Relaxed structures from a DFT study of C at the coincidence interface of Rh(111) with TiN(001)

They can include metastable forms and reference structures, such as a clean host or a free molecule. Learned potentials proposed many of the starting structures, and made any amorphous part.

A periodic cell (CN44Rh96Ti44), relaxed in r2SCAN with the first 38 atoms held:
185
Lattice="-2.6874 9.3093 0 -10.7495 0 0 0.4083 1.3822 21.9983" pbc="T T T"
N -6.881 10.196 18.382
Ti -6.222 1.343 18.542
N -8.317 1.757 18.542
N -1.761 2.547 18.546
Ti -3.831 2.932 18.534
N -5.904 3.469 18.491
Ti -7.936 3.831 18.547
N -10.029 4.297 18.529
N -3.457 5.067 18.523
Ti -5.543 5.539 18.524
N -7.606 6.022 18.494
N -11.761 6.814 18.474
N -5.158 7.612 18.507
Ti -7.256 8.15 18.543
N -9.307 8.539 18.509
Ti -4.852 9.744 18.547
Ti -10.439 2.173 18.62
Ti -1.404 4.754 18.635
Ti -9.648 6.369 18.592
Ti -3.11 7.27 18.577
Ti -11.348 8.917 18.623
N -2.752 9.334 18.558
Rh -2.211 2.111 20.636
Rh -3.568 4.478 20.612
Rh -7.611 6.613 20.608
Rh -4.902 6.829 20.635
Rh -8.946 8.991 20.632
Rh -7.676 2.021 20.659
Rh -6.253 4.283 20.658
Rh -3.489 9.085 20.696
Rh -4.891 2.052 20.825
Rh -9.053 4.38 20.77
Rh -6.227 9.084 20.819
Rh -2.175 6.724 20.885
Rh -10.283 2.064 21.022
Rh -0.878 4.394 21.004
Rh -10.323 6.718 20.964
Rh -11.631 9.037 21.001
Rh -6.714 4.532 0.895
Rh -8.072 6.858 0.935
Rh -9.432 9.185 0.942
Rh -8.074 2.215 0.95
Rh -5.37 2.227 0.957
Rh -2.71 2.234 1.015
Rh -9.391 4.552 1.041
Rh -4.04 4.583 0.954
Rh -5.365 6.902 0.976
Rh -6.712 9.217 0.984
Rh -4.041 9.204 1.046
Rh -1.328 4.547 1.148
Rh -10.728 6.895 1.117
Rh -2.684 6.873 1.095
Rh -12.067 9.218 1.146
Rh -10.725 2.227 1.154
Rh -5.399 3.775 3.126
Rh -6.739 6.091 3.137
Rh -6.733 1.45 3.161
Rh -1.37 1.446 3.229
Rh -4.064 1.451 3.162
Rh -8.059 3.773 3.177
Rh -2.727 3.775 3.213
Rh -9.396 6.099 3.228
Rh -4.071 6.102 3.189
Rh -8.083 8.425 3.158
Rh -5.41 8.428 3.18
Rh -2.703 8.428 3.24
Rh -9.39 1.457 3.275
Rh -10.735 3.78 3.276
Rh -12.094 6.102 3.263
Rh -10.74 8.438 3.265
Rh -5.426 5.322 5.347
Rh -5.427 0.66 5.355
Rh -2.728 0.662 5.356
Rh -0.014 0.675 5.408
Rh -6.76 2.989 5.392
Rh -4.083 2.993 5.359
Rh -1.365 2.998 5.386
Rh -8.101 5.324 5.416
Rh -2.712 5.322 5.371
Rh -6.776 7.649 5.363
Rh -4.058 7.643 5.361
Rh -12.097 7.673 5.426
Rh -9.444 7.664 5.431
Rh -8.072 0.679 5.479
Rh -9.413 3.007 5.468
Rh -10.761 5.34 5.462
Rh -5.434 2.22 7.542
Rh -2.736 2.214 7.507
Rh -6.778 4.536 7.535
Rh -4.083 4.552 7.497
Rh -5.435 6.891 7.494
Rh -2.728 6.868 7.522
Rh -6.79 9.216 7.509
Rh -4.076 9.187 7.513
Rh -10.796 2.226 7.569
Rh -1.395 4.544 7.55
Rh -8.13 6.894 7.591
Rh -12.136 9.208 7.624
Rh -8.076 2.234 7.729
Rh -9.424 4.571 7.724
Rh -10.787 6.897 7.698
Rh -9.443 9.2 7.738
Rh -4.085 1.455 9.675
Rh -2.741 3.744 9.743
Rh -5.442 3.754 9.728
Rh -6.823 6.073 9.712
Rh -4.09 6.104 9.727
Rh -5.46 8.451 9.686
Rh -9.539 1.42 9.795
Rh -1.418 1.428 9.754
Rh -10.895 3.737 9.761
Rh -1.498 6.059 9.763
Rh -2.814 8.407 9.762
Rh -8.062 8.382 9.914
Rh -6.74 1.415 10.044
Rh -10.899 8.455 10.038
Rh -8.194 3.732 10.095
Rh -9.539 6.102 10.072
C -5.47 5.373 10.962
Ti -1.697 2.606 12.04
Ti -5.048 7.741 11.991
Ti -4.106 0.819 12.072
Ti -8.369 1.751 12.117
Ti -10.062 4.246 12.115
Ti -3.265 5.085 12.057
Ti -7.675 6.034 12.135
Ti -11.744 6.849 12.092
Ti -2.692 9.434 12.087
N -6.247 1.31 12.191
Ti -5.828 3.268 12.179
N -7.941 3.856 12.208
N -9.659 6.375 12.206
N -7.215 8.072 12.195
Ti -9.314 8.559 12.154
N -11.361 8.919 12.183
N -10.395 2.18 12.327
N -3.773 2.995 12.309
N -1.334 4.701 12.349
N -5.485 5.502 12.304
N -3.044 7.234 12.324
N -4.75 9.768 12.293
Ti -6.258 1.307 14.327
N -8.325 1.734 14.283
N -1.716 2.576 14.317
Ti -3.769 2.987 14.303
N -5.872 3.41 14.278
Ti -7.962 3.861 14.295
N -10.031 4.279 14.301
Ti -1.349 4.713 14.348
N -3.418 5.111 14.308
Ti -5.497 5.535 14.319
N -7.595 5.972 14.264
Ti -9.678 6.385 14.327
N -11.738 6.821 14.287
Ti -3.067 7.245 14.302
N -5.14 7.658 14.277
Ti -7.215 8.08 14.295
N -9.303 8.506 14.265
Ti -11.388 8.921 14.331
N -2.693 9.354 14.298
Ti -4.756 9.766 14.321
N -6.849 10.189 14.251
Ti -10.401 2.164 14.351
N -6.258 1.324 16.428
Ti -8.336 1.737 16.419
Ti -1.731 2.576 16.447
N -3.807 3.001 16.439
Ti -5.888 3.444 16.378
N -7.964 3.86 16.431
Ti -10.039 4.273 16.445
Ti -3.429 5.105 16.441
N -5.517 5.544 16.427
Ti -7.603 6.002 16.387
N -9.673 6.401 16.444
Ti -11.749 6.817 16.441
Ti -5.149 7.638 16.408
N -7.228 8.086 16.422
Ti -9.312 8.529 16.384
Ti -2.707 9.352 16.44
N -4.784 9.763 16.449
Ti -6.858 10.181 16.362
N -10.405 2.158 16.488
N -1.362 4.689 16.489
N -3.077 7.228 16.462
N -11.386 8.938 16.458

A periodic cell (CN44Rh96Ti44), relaxed in r2SCAN with the first 38 atoms held:
185
Lattice="-2.6874 9.3093 0 -10.7495 0 0 0.4083 1.3822 21.9983" pbc="T T T"
N -6.881 10.196 18.382
Ti -6.222 1.343 18.542
N -8.317 1.757 18.542
N -1.761 2.547 18.546
Ti -3.831 2.932 18.534
N -5.904 3.469 18.491
Ti -7.936 3.831 18.547
N -10.029 4.297 18.529
N -3.457 5.067 18.523
Ti -5.543 5.539 18.524
N -7.606 6.022 18.494
N -11.761 6.814 18.474
N -5.158 7.612 18.507
Ti -7.256 8.15 18.543
N -9.307 8.539 18.509
Ti -4.852 9.744 18.547
Ti -10.439 2.173 18.62
Ti -1.404 4.754 18.635
Ti -9.648 6.369 18.592
Ti -3.11 7.27 18.577
Ti -11.348 8.917 18.623
N -2.752 9.334 18.558
Rh -2.211 2.111 20.636
Rh -3.568 4.478 20.612
Rh -7.611 6.613 20.608
Rh -4.902 6.829 20.635
Rh -8.946 8.991 20.632
Rh -7.676 2.021 20.659
Rh -6.253 4.283 20.658
Rh -3.489 9.085 20.696
Rh -4.891 2.052 20.825
Rh -9.053 4.38 20.77
Rh -6.227 9.084 20.819
Rh -2.175 6.724 20.885
Rh -10.283 2.064 21.022
Rh -0.878 4.394 21.004
Rh -10.323 6.718 20.964
Rh -11.631 9.037 21.001
Rh -8.042 2.219 0.948
Rh -6.682 4.537 0.893
Rh -8.04 6.86 0.935
Rh -5.336 2.232 0.952
Rh -2.678 2.235 1.021
Rh -9.359 4.557 1.035
Rh -4.01 4.586 0.953
Rh -5.332 6.906 0.968
Rh -9.395 9.188 0.951
Rh -6.68 9.221 0.981
Rh -10.692 2.228 1.149
Rh -1.297 4.55 1.141
Rh -10.691 6.897 1.107
Rh -2.651 6.876 1.095
Rh -12.031 9.221 1.135
Rh -4.01 9.204 1.051
Rh -5.351 3.778 3.121
Rh -6.69 6.098 3.136
Rh -6.682 1.447 3.158
Rh -4.018 1.447 3.161
Rh -1.323 1.445 3.225
Rh -8.012 3.781 3.169
Rh -2.677 3.778 3.202
Rh -9.342 6.11 3.228
Rh -4.023 6.107 3.182
Rh -8.031 8.425 3.17
Rh -5.363 8.43 3.179
Rh -2.648 8.43 3.238
Rh -9.338 1.456 3.263
Rh -10.687 3.784 3.263
Rh -12.038 6.111 3.253
Rh -10.684 8.435 3.259
Rh -6.69 2.995 5.348
Rh -4.021 3.008 5.346
Rh -5.36 5.326 5.347
Rh -10.702 0.679 5.394
Rh -5.367 0.662 5.382
Rh -2.672 0.664 5.356
Rh -9.351 3.019 5.435
Rh -1.305 3.004 5.364
Rh -10.692 5.348 5.441
Rh -8.036 5.325 5.422
Rh -2.646 5.331 5.352
Rh -12.036 7.668 5.427
Rh -6.711 7.651 5.369
Rh -3.999 7.652 5.352
Rh -8.003 0.667 5.455
Rh -9.361 7.659 5.482
Rh -10.731 2.239 7.549
Rh -5.305 2.185 7.533
Rh -2.652 2.228 7.487
Rh -3.975 4.578 7.48
Rh -1.308 4.553 7.526
Rh -5.343 6.897 7.496
Rh -2.65 6.87 7.515
Rh -6.703 9.205 7.544
Rh -3.997 9.195 7.505
Rh -8.082 2.19 7.623
Rh -6.693 4.6 7.567
Rh -12.065 9.199 7.614
Rh -9.386 4.594 7.699
Rh -10.716 6.901 7.693
Rh -8.032 6.874 7.685
Rh -9.357 9.157 7.785
C -6.7 2.966 8.782
Rh -3.909 1.441 9.725
Rh -1.3 1.442 9.72
Rh -2.636 3.761 9.695
Rh -4.014 6.1 9.683
Rh -5.329 8.42 9.687
Rh -9.476 1.421 9.811
Rh -10.781 3.751 9.757
Rh -5.223 3.804 9.831
Rh -12.133 6.072 9.762
Rh -6.628 6.124 9.8
Rh -2.696 8.403 9.757
Rh -7.944 8.397 10.031
Rh -6.627 1.412 10.119
Rh -8.049 3.785 10.123
Rh -9.433 6.116 10.104
Rh -10.811 8.473 10.054
Ti -1.751 2.622 11.992
Ti -3.431 5.085 11.982
Ti -5.122 7.568 12.028
Ti -4.139 0.839 12.074
Ti -8.38 1.746 12.138
Ti -10.1 4.268 12.143
Ti -7.604 5.957 12.121
Ti -11.812 6.847 12.091
Ti -2.755 9.446 12.056
N -6.279 1.318 12.221
Ti -5.865 3.434 12.179
N -7.987 3.854 12.235
N -9.684 6.369 12.212
N -7.255 8.081 12.184
Ti -9.333 8.506 12.198
N -11.387 8.913 12.188
N -10.436 2.183 12.327
N -3.807 2.993 12.33
N -1.391 4.7 12.342
N -5.515 5.524 12.315
N -3.088 7.225 12.309
N -4.793 9.776 12.299
Ti -6.272 1.316 14.306
N -8.349 1.735 14.287
Ti -10.435 2.166 14.341
N -1.743 2.58 14.325
Ti -3.794 2.994 14.304
N -5.897 3.426 14.285
Ti -7.989 3.854 14.327
N -10.062 4.279 14.299
Ti -1.389 4.718 14.32
N -3.451 5.116 14.323
Ti -5.518 5.547 14.313
N -7.612 5.969 14.275
Ti -9.694 6.379 14.313
N -11.766 6.817 14.284
Ti -3.093 7.243 14.301
N -5.163 7.656 14.275
Ti -7.235 8.081 14.297
N -9.325 8.504 14.275
Ti -11.414 8.922 14.323
N -2.722 9.352 14.293
Ti -4.782 9.763 14.293
N -6.872 10.191 14.257
N -6.269 1.323 16.422
Ti -8.35 1.732 16.419
N -3.817 3.001 16.444
Ti -5.902 3.448 16.39
N -7.977 3.86 16.441
Ti -10.052 4.277 16.442
N -5.528 5.545 16.443
Ti -7.614 6.001 16.4
N -9.685 6.4 16.441
Ti -11.763 6.819 16.439
Ti -5.159 7.636 16.41
N -7.24 8.088 16.421
Ti -9.322 8.524 16.383
Ti -2.722 9.353 16.441
N -4.795 9.766 16.444
Ti -6.867 10.185 16.369
N -10.419 2.157 16.486
Ti -1.741 2.578 16.452
N -1.376 4.69 16.485
Ti -3.443 5.105 16.452
N -3.087 7.229 16.462
N -11.399 8.937 16.456

A periodic cell (CN44Rh95Ti44), relaxed in r2SCAN with the first 38 atoms held:
184
Lattice="-2.6874 9.3093 0 -10.7495 0 0 0.4083 1.3822 21.9983" pbc="T T T"
N -6.881 10.196 18.382
Ti -6.222 1.343 18.542
N -8.317 1.757 18.542
N -1.761 2.547 18.546
Ti -3.831 2.932 18.534
N -5.904 3.469 18.491
Ti -7.936 3.831 18.547
N -10.029 4.297 18.529
N -3.457 5.067 18.523
Ti -5.543 5.539 18.524
N -7.606 6.022 18.494
N -11.761 6.814 18.474
N -5.158 7.612 18.507
Ti -7.256 8.15 18.543
N -9.307 8.539 18.509
Ti -4.852 9.744 18.547
Ti -10.439 2.173 18.62
Ti -1.404 4.754 18.635
Ti -9.648 6.369 18.592
Ti -3.11 7.27 18.577
Ti -11.348 8.917 18.623
N -2.752 9.334 18.558
Rh -2.211 2.111 20.636
Rh -3.568 4.478 20.612
Rh -7.611 6.613 20.608
Rh -4.902 6.829 20.635
Rh -8.946 8.991 20.632
Rh -7.676 2.021 20.659
Rh -6.253 4.283 20.658
Rh -3.489 9.085 20.696
Rh -4.891 2.052 20.825
Rh -9.053 4.38 20.77
Rh -6.227 9.084 20.819
Rh -2.175 6.724 20.885
Rh -10.283 2.064 21.022
Rh -0.878 4.394 21.004
Rh -10.323 6.718 20.964
Rh -11.631 9.037 21.001
Rh -6.676 4.523 0.898
Rh -8.035 6.845 0.938
Rh -8.036 2.207 0.956
Rh -5.33 2.219 0.959
Rh -2.671 2.22 1.028
Rh -9.355 4.541 1.039
Rh -4.003 4.572 0.959
Rh -5.329 6.892 0.971
Rh -9.39 9.174 0.951
Rh -6.675 9.209 0.987
Rh -1.291 4.536 1.15
Rh -10.686 6.885 1.114
Rh -2.645 6.859 1.101
Rh -12.026 9.211 1.141
Rh -4.004 9.189 1.055
Rh -10.688 2.216 1.155
Rh -5.345 3.759 3.135
Rh -6.683 6.077 3.145
Rh -6.671 1.431 3.164
Rh -4.01 1.426 3.172
Rh -1.314 1.425 3.23
Rh -7.999 3.764 3.183
Rh -2.671 3.758 3.215
Rh -9.331 6.087 3.233
Rh -4.017 6.085 3.19
Rh -8.022 8.403 3.176
Rh -5.354 8.409 3.187
Rh -2.641 8.408 3.241
Rh -9.329 1.441 3.271
Rh -10.674 3.769 3.278
Rh -12.033 6.089 3.264
Rh -10.675 8.413 3.265
Rh -7.995 0.648 5.432
Rh -5.349 0.65 5.391
Rh -2.657 0.63 5.369
Rh -10.689 0.656 5.4
Rh -6.678 2.969 5.405
Rh -4.008 2.974 5.36
Rh -1.299 2.969 5.375
Rh -10.681 5.31 5.446
Rh -8.017 5.299 5.446
Rh -5.358 5.307 5.358
Rh -2.642 5.297 5.367
Rh -12.019 7.641 5.436
Rh -6.702 7.629 5.382
Rh -3.983 7.621 5.368
Rh -9.346 2.975 5.46
Rh -9.348 7.631 5.489
Rh -2.646 2.184 7.503
Rh -3.993 4.531 7.492
Rh -1.304 4.507 7.532
Rh -2.626 6.822 7.542
Rh -5.338 6.863 7.506
Rh -3.969 9.159 7.519
Rh -10.732 2.201 7.565
Rh -5.314 2.196 7.561
Rh -6.672 4.514 7.622
Rh -12.075 9.13 7.645
Rh -6.694 9.174 7.566
Rh -7.997 2.258 7.669
Rh -9.344 4.54 7.721
Rh -10.698 6.821 7.674
Rh -8.021 6.831 7.719
Rh -9.312 9.122 7.749
C -8.036 0.654 8.849
Rh -3.947 1.423 9.698
Rh -1.293 1.388 9.731
Rh -5.274 3.734 9.734
Rh -2.64 3.726 9.722
Rh -3.991 6.036 9.695
Rh -5.281 8.39 9.698
Rh -10.775 3.733 9.752
Rh -12.108 6.031 9.767
Rh -6.597 6.039 9.793
Rh -2.667 8.329 9.819
Rh -9.448 1.416 9.964
Rh -6.628 1.332 10.118
Rh -8.025 3.794 10.121
Rh -9.445 6.159 10.083
Rh -7.859 8.335 10.075
Ti -1.735 2.628 12.006
Ti -3.439 5.08 11.973
Ti -5.104 7.587 12.035
Ti -4.152 0.853 12.085
Ti -5.891 3.446 12.123
Ti -10.088 4.296 12.093
Ti -7.619 6 12.12
Ti -11.815 6.875 12.078
Ti -2.721 9.436 12.079
N -6.281 1.342 12.207
Ti -8.369 1.759 12.197
N -7.982 3.869 12.224
N -9.709 6.418 12.172
N -7.258 8.096 12.169
Ti -9.4 8.542 12.178
N -10.432 2.197 12.315
N -3.812 3.007 12.311
N -1.389 4.711 12.331
N -5.523 5.535 12.284
N -3.092 7.244 12.289
N -11.385 8.918 12.283
N -4.789 9.793 12.286
N -6.875 10.203 14.247
Ti -6.266 1.332 14.304
N -8.351 1.752 14.299
Ti -10.437 2.187 14.341
N -1.746 2.592 14.313
Ti -3.799 3.011 14.287
N -5.901 3.439 14.275
Ti -7.989 3.882 14.313
N -10.062 4.296 14.287
Ti -1.389 4.729 14.302
N -3.453 5.126 14.309
Ti -5.525 5.555 14.298
N -7.618 5.985 14.261
Ti -9.703 6.395 14.299
N -11.771 6.824 14.283
Ti -3.093 7.244 14.303
N -5.165 7.667 14.267
Ti -7.24 8.091 14.276
N -9.325 8.52 14.259
Ti -11.427 8.937 14.333
N -2.727 9.365 14.299
Ti -4.786 9.774 14.285
N -6.268 1.33 16.419
Ti -8.348 1.741 16.415
Ti -1.742 2.584 16.447
N -3.82 3.008 16.437
Ti -5.9 3.458 16.388
N -7.978 3.868 16.434
Ti -10.056 4.286 16.441
Ti -3.446 5.108 16.447
N -5.529 5.549 16.436
Ti -7.615 6.008 16.39
N -9.686 6.407 16.434
Ti -11.764 6.825 16.439
Ti -5.159 7.64 16.403
N -7.242 8.094 16.411
Ti -9.326 8.528 16.38
Ti -2.724 9.359 16.442
N -4.796 9.771 16.439
Ti -6.87 10.193 16.363
N -10.421 2.167 16.485
N -1.377 4.695 16.478
N -3.089 7.234 16.458
N -11.399 8.941 16.474

A periodic cell (N44Rh96Ti44), relaxed in r2SCAN with the first 38 atoms held:
184
Lattice="-2.6874 9.3093 0 -10.7495 0 0 0.4083 1.3822 21.9983" pbc="T T T"
N -6.881 10.196 18.382
Ti -6.222 1.343 18.542
N -8.317 1.757 18.542
N -1.761 2.547 18.546
Ti -3.831 2.932 18.534
N -5.904 3.469 18.491
Ti -7.936 3.831 18.547
N -10.029 4.297 18.529
N -3.457 5.067 18.523
Ti -5.543 5.539 18.524
N -7.606 6.022 18.494
N -11.761 6.814 18.474
N -5.158 7.612 18.507
Ti -7.256 8.15 18.543
N -9.307 8.539 18.509
Ti -4.852 9.744 18.547
Ti -10.439 2.173 18.62
Ti -1.404 4.754 18.635
Ti -9.648 6.369 18.592
Ti -3.11 7.27 18.577
Ti -11.348 8.917 18.623
N -2.752 9.334 18.558
Rh -2.211 2.111 20.636
Rh -3.568 4.478 20.612
Rh -7.611 6.613 20.608
Rh -4.902 6.829 20.635
Rh -8.946 8.991 20.632
Rh -7.676 2.021 20.659
Rh -6.253 4.283 20.658
Rh -3.489 9.085 20.696
Rh -4.891 2.052 20.825
Rh -9.053 4.38 20.77
Rh -6.227 9.084 20.819
Rh -2.175 6.724 20.885
Rh -10.283 2.064 21.022
Rh -0.878 4.394 21.004
Rh -10.323 6.718 20.964
Rh -11.631 9.037 21.001
Rh -6.689 4.53 0.899
Rh -8.047 6.854 0.94
Rh -8.048 2.213 0.958
Rh -5.344 2.226 0.96
Rh -2.684 2.229 1.024
Rh -9.366 4.551 1.045
Rh -4.016 4.58 0.958
Rh -5.34 6.9 0.974
Rh -9.402 9.183 0.955
Rh -6.688 9.215 0.988
Rh -10.698 6.893 1.12
Rh -2.656 6.868 1.102
Rh -12.039 9.216 1.144
Rh -4.015 9.198 1.055
Rh -10.698 2.223 1.157
Rh -1.302 4.543 1.151
Rh -5.362 3.769 3.134
Rh -6.701 6.088 3.146
Rh -6.691 1.444 3.176
Rh -4.029 1.441 3.171
Rh -1.331 1.439 3.233
Rh -8.017 3.772 3.189
Rh -2.69 3.77 3.216
Rh -9.353 6.101 3.243
Rh -4.033 6.097 3.193
Rh -8.043 8.419 3.178
Rh -5.373 8.423 3.186
Rh -2.658 8.422 3.247
Rh -9.344 1.451 3.28
Rh -10.693 3.776 3.277
Rh -12.049 6.1 3.268
Rh -10.694 8.431 3.275
Rh -10.713 0.669 5.406
Rh -5.378 0.661 5.401
Rh -2.681 0.656 5.365
Rh -6.711 2.986 5.419
Rh -4.037 2.989 5.363
Rh -1.314 2.992 5.382
Rh -8.042 5.318 5.445
Rh -5.381 5.317 5.36
Rh -2.662 5.315 5.37
Rh -6.726 7.647 5.378
Rh -4.01 7.638 5.366
Rh -12.046 7.659 5.444
Rh -8.021 0.667 5.486
Rh -9.36 3.001 5.466
Rh -10.703 5.334 5.463
Rh -9.374 7.649 5.495
Rh -2.672 2.212 7.502
Rh -1.327 4.536 7.541
Rh -4.02 4.552 7.495
Rh -5.371 6.882 7.503
Rh -2.668 6.854 7.529
Rh -6.722 9.202 7.543
Rh -4.012 9.183 7.517
Rh -10.733 2.216 7.564
Rh -5.372 2.207 7.573
Rh -6.707 4.53 7.603
Rh -12.074 9.201 7.623
Rh -8.012 2.222 7.731
Rh -9.363 4.558 7.716
Rh -10.722 6.89 7.706
Rh -8.046 6.862 7.687
Rh -9.371 9.187 7.78
Rh -3.979 1.445 9.699
Rh -1.327 1.424 9.742
Rh -5.304 3.764 9.732
Rh -2.674 3.752 9.711
Rh -4.034 6.079 9.691
Rh -5.353 8.41 9.684
Rh -9.461 1.425 9.792
Rh -10.811 3.735 9.757
Rh -6.648 6.062 9.781
Rh -1.406 6.053 9.767
Rh -2.718 8.395 9.767
Rh -7.954 8.371 10.016
Rh -10.827 8.452 10.037
Rh -6.655 1.413 10.076
Rh -8.067 3.752 10.09
Rh -9.451 6.106 10.095
Ti -1.732 2.635 12.01
Ti -3.434 5.087 11.969
Ti -5.11 7.581 12.009
Ti -4.13 0.842 12.076
Ti -8.371 1.757 12.117
Ti -5.871 3.423 12.102
Ti -10.076 4.269 12.103
Ti -7.601 5.971 12.121
Ti -11.804 6.847 12.092
Ti -2.744 9.448 12.078
N -6.27 1.331 12.189
N -7.97 3.857 12.207
N -9.676 6.373 12.202
N -7.248 8.085 12.168
Ti -9.332 8.532 12.166
N -11.38 8.919 12.178
N -10.423 2.187 12.321
N -3.805 3.003 12.307
N -1.381 4.707 12.335
N -5.51 5.525 12.295
N -3.081 7.232 12.302
N -4.785 9.782 12.284
N -6.869 10.198 14.244
Ti -6.268 1.328 14.293
N -8.341 1.74 14.276
Ti -10.425 2.173 14.334
N -1.739 2.585 14.312
Ti -3.798 3.003 14.286
N -5.893 3.43 14.269
Ti -7.978 3.858 14.312
N -10.053 4.284 14.291
Ti -1.382 4.72 14.309
N -3.447 5.119 14.314
Ti -5.516 5.544 14.294
N -7.606 5.971 14.265
Ti -9.689 6.381 14.302
N -11.761 6.821 14.278
Ti -3.09 7.245 14.295
N -5.16 7.659 14.269
Ti -7.234 8.084 14.286
N -9.319 8.511 14.261
Ti -11.404 8.925 14.315
N -2.716 9.358 14.287
Ti -4.779 9.77 14.288
N -6.267 1.327 16.415
Ti -8.345 1.736 16.412
Ti -1.74 2.582 16.445
N -3.817 3.004 16.436
Ti -5.897 3.448 16.387
N -7.974 3.861 16.433
Ti -10.05 4.277 16.44
Ti -3.442 5.107 16.447
N -5.526 5.545 16.436
Ti -7.612 6.004 16.391
N -9.682 6.402 16.434
Ti -11.759 6.819 16.435
Ti -5.158 7.639 16.405
N -7.239 8.09 16.415
Ti -9.319 8.529 16.377
Ti -2.72 9.355 16.433
N -4.793 9.767 16.439
Ti -6.867 10.187 16.359
N -10.415 2.16 16.482
N -1.373 4.692 16.48
N -3.085 7.231 16.458
N -11.396 8.939 16.451

A slab (CN44Rh96Ti44), relaxed in r2SCAN with the first 38 atoms held:
185
Lattice="-2.6874 9.3093 0 -10.7495 0 0 0 0 32.61" pbc="T T F"
N -4.193 0.887 12.735
N -5.904 3.469 12.844
N -7.606 6.022 12.847
N -11.761 6.814 12.827
N -0.064 0.025 12.911
Ti -2.164 0.435 12.9
Ti -6.222 1.343 12.895
N -8.317 1.757 12.895
N -1.761 2.547 12.899
Ti -3.831 2.932 12.887
Ti -7.936 3.831 12.899
N -10.029 4.297 12.882
N -3.457 5.067 12.876
Ti -5.543 5.539 12.877
Ti -9.648 6.369 12.945
Ti -3.11 7.27 12.93
N -5.158 7.612 12.86
Ti -7.256 8.15 12.896
N -9.307 8.539 12.862
Ti -10.439 2.173 12.973
Ti -1.404 4.754 12.988
Ti -11.348 8.917 12.976
Rh -7.676 2.021 15.012
Rh -2.211 2.111 14.989
Rh -6.253 4.283 15.011
Rh -3.568 4.478 14.965
Rh -7.611 6.613 14.961
Rh -4.902 6.829 14.988
Rh -8.946 8.991 14.985
Rh -3.489 9.085 15.049
Rh -9.053 4.38 15.123
Rh -4.891 2.052 15.178
Rh -2.175 6.724 15.238
Rh -6.227 9.084 15.172
Rh -10.323 6.718 15.317
Rh -10.283 2.064 15.375
Rh -11.627 4.394 15.357
Rh -11.631 9.037 15.354
N -2.106 0.466 6.509
N -6.267 1.318 6.504
N -10.417 2.162 6.523
N -3.818 3.008 6.506
N -7.976 3.856 6.515
N -1.376 4.699 6.518
N -5.529 5.545 6.509
N -9.686 6.393 6.515
N -3.085 7.236 6.518
N -7.241 8.084 6.501
N -11.396 8.932 6.517
Ti -0.032 0.046 6.688
Ti -4.185 0.891 6.657
Ti -8.344 1.738 6.686
Ti -1.737 2.585 6.685
Ti -5.9 3.433 6.671
Ti -10.051 4.276 6.685
Ti -3.448 5.12 6.681
Ti -7.611 5.971 6.676
Ti -11.761 6.815 6.679
Ti -5.159 7.658 6.674
Ti -9.324 8.509 6.676
N -4.187 0.892 8.623
N -5.896 3.43 8.643
N -5.163 7.662 8.649
N -0.031 0.045 8.668
Ti -2.11 0.463 8.669
Ti -6.264 1.319 8.665
N -8.343 1.738 8.664
Ti -10.416 2.161 8.694
N -1.741 2.584 8.665
Ti -3.819 3.006 8.666
Ti -7.976 3.856 8.678
N -10.052 4.276 8.663
Ti -1.374 4.699 8.681
N -3.451 5.123 8.662
Ti -5.529 5.547 8.669
N -7.609 5.969 8.653
Ti -9.687 6.393 8.677
N -11.759 6.815 8.655
Ti -3.084 7.235 8.679
Ti -7.24 8.087 8.66
N -9.32 8.509 8.651
Ti -11.398 8.932 8.684
Ti -4.185 0.886 10.699
Ti -5.901 3.45 10.719
Ti -7.619 5.996 10.734
Ti -5.155 7.638 10.73
Ti -9.326 8.521 10.732
Ti -0.032 0.042 10.761
N -2.105 0.458 10.8
N -6.27 1.323 10.791
Ti -8.344 1.738 10.751
N -10.416 2.158 10.836
Ti -1.737 2.578 10.754
N -3.817 3.003 10.791
N -7.976 3.859 10.808
Ti -10.054 4.281 10.768
N -1.373 4.693 10.829
Ti -3.437 5.102 10.754
N -5.529 5.545 10.794
N -9.684 6.399 10.814
Ti -11.759 6.814 10.769
N -3.085 7.234 10.817
N -7.243 8.088 10.789
N -11.397 8.937 10.826
Rh -6.307 1.258 17.316
Rh -3.594 1.291 17.348
Rh -7.642 3.595 17.306
Rh -4.936 3.612 17.322
Rh -6.279 5.914 17.263
Rh -3.609 5.965 17.316
Rh -7.637 8.238 17.3
Rh -4.933 8.282 17.339
Rh -0.926 1.275 17.408
Rh -2.28 3.616 17.377
Rh -8.958 5.93 17.39
Rh -8.953 1.287 17.495
Rh -10.298 3.604 17.505
Rh -11.652 5.929 17.502
Rh -13.007 8.256 17.454
Rh -10.294 8.272 17.464
Rh -4.936 0.496 19.53
Rh -6.277 2.833 19.526
Rh -3.609 2.832 19.539
Rh -7.608 5.157 19.533
Rh -4.941 5.159 19.503
Rh -6.281 7.476 19.511
Rh -10.323 0.5 19.607
Rh -7.601 0.5 19.603
Rh -2.271 0.504 19.556
Rh -8.946 2.834 19.616
Rh -0.93 2.832 19.593
Rh -10.298 5.158 19.618
Rh -2.279 5.16 19.585
Rh -11.655 7.483 19.618
Rh -8.946 7.479 19.574
Rh -3.619 7.485 19.564
Rh -4.94 2.046 21.765
Rh -10.314 2.058 21.794
Rh -7.619 2.059 21.781
Rh -2.258 2.056 21.758
Rh -11.658 4.385 21.785
Rh -8.958 4.379 21.78
Rh -6.274 4.368 21.757
Rh -3.609 4.379 21.761
Rh -10.305 6.713 21.794
Rh -7.615 6.696 21.767
Rh -4.945 6.702 21.754
Rh -2.255 6.707 21.784
Rh -11.66 9.042 21.788
Rh -8.965 9.035 21.779
Rh -6.282 9.031 21.758
Rh -3.597 9.031 21.769
Rh -3.597 1.261 23.948
Rh -0.916 1.276 23.939
Rh -2.26 3.604 23.941
Rh -3.607 5.929 23.945
Rh -7.621 8.252 23.939
Rh -8.967 1.28 23.957
Rh -6.276 1.263 23.966
Rh -10.313 3.615 23.954
Rh -7.616 3.605 23.96
Rh -4.939 3.593 23.954
Rh -11.654 5.938 23.959
Rh -8.956 5.94 23.969
Rh -6.285 5.93 23.957
Rh -13.006 8.258 23.955
Rh -10.3 8.263 23.97
Rh -4.954 8.254 23.951
Rh -10.318 0.506 26.102
Rh -7.677 0.529 26.107
Rh -2.202 0.521 26.092
Rh -8.981 2.832 26.108
Rh -6.291 2.831 26.125
Rh -3.574 2.834 26.109
Rh -0.909 2.832 26.097
Rh -10.327 5.139 26.119
Rh -7.628 5.097 26.109
Rh -4.923 5.13 26.117
Rh -2.249 5.153 26.1
Rh -11.676 7.489 26.118
Rh -3.58 7.474 26.111
Rh -4.933 0.577 26.184
Rh -9.039 7.442 26.19
Rh -6.207 7.431 26.184
C -7.618 8.252 27.118
